Relaxed crystal structures

Ru2Si3 (P-4c2), relaxed in r2SCAN:
{"group": "P-4c2", "cell": {"a": 5.568, "c": 8.861}, "sites": [["Ru", "2b", 0.5, 0.5, 0.25], ["Ru", "2c", 0, 0, 0], ["Ru", "4i", 0, 0.5, 0.1275], ["Si", "4e", 0.1714, 0.1714, 0.25], ["Si", "8j", 0.3557, 0.2037, 0.593]]}

Ru4Si7 (R3), relaxed in r2SCAN:
{"group": "R3", "cell": {"a": 10.478, "c": 5.047}, "sites": [["Ru", "3a", 0, 0, 0], ["Ru", "9b", 0.204, 0.9858, 0.6724], ["Si", "3a", 0, 0, 0.4738], ["Si", "9b", 0.1938, 0.9743, 0.1856], ["Si", "9b", 0.7784, 0.03, 0.8279]]}

RuSi2 (I4/mmm), relaxed in r2SCAN:
{"group": "I4/mmm", "cell": {"a": 8.054, "c": 5.478}, "sites": [["Ru", "8i", 0.2449, 0, 0], ["Si", "4e", 0, 0, 0.2873], ["Si", "4d", 0, 0.5, 0.25], ["Si", "8f", 0.25, 0.25, 0.25]]}
